Relaxed point defects in NiLu2MgCd (Cmcm)

Each is one defect in a periodic cell, named by the atoms that it adds and removes. Nearby atoms may have rearranged, and its site needn't be the most stable one. Unless it was free, the lattice is the bulk crystal's, which may come from another functional.

One interstitial H atom (Cd8HLu16Mg8Ni8, net moment 1.1 μB), relaxed in r2SCAN with the lattice free:
41
Lattice="0 32.6392 3.7123 3.5915 -32.6392 0.0001 0 65.2784 -0.0001" pbc="T T T"
Cd 1.797 -5.184 0.901
Lu 1.797 -1.504 0.901
Cd 0.001 11.151 0.906
Lu 0.001 14.82 0.906
Ni 1.797 17.138 0.901
Mg 1.797 19.924 0.901
Lu 1.797 23.393 0.901
Cd 1.797 27.455 0.901
Lu 1.797 31.135 0.901
Ni 0.001 33.449 0.901
Mg 0.001 36.241 0.898
Lu 0.001 39.715 0.901
Cd 0.001 43.79 0.896
Lu 0.001 47.459 0.897
Ni 1.797 49.778 0.901
Mg 1.797 52.563 0.901
Lu 1.797 56.032 0.901
Ni 0.001 66.088 0.902
Mg 0.001 68.881 0.905
Lu 0.001 72.354 0.901
Lu 1.809 9.279 2.757
Mg 1.803 12.751 2.757
Ni 1.802 15.542 2.757
Lu 0.001 25.597 2.757
Mg 0.001 29.064 2.757
Ni 0.001 31.848 2.757
Lu 1.797 34.172 2.757
Cd 1.793 37.838 2.757
Lu 1.786 41.918 2.757
Mg 1.791 45.39 2.757
Ni 1.793 48.182 2.757
Lu 0.001 50.495 2.757
Cd 0.001 54.175 2.757
Lu 0.001 58.236 2.757
Mg 0.001 61.705 2.757
Ni 0.001 64.491 2.757
Lu 1.798 66.811 2.757
Cd 1.801 70.477 2.757
H 0.001 73.439 2.757
Lu 0.001 83.134 2.757
Cd 0.001 86.811 2.757
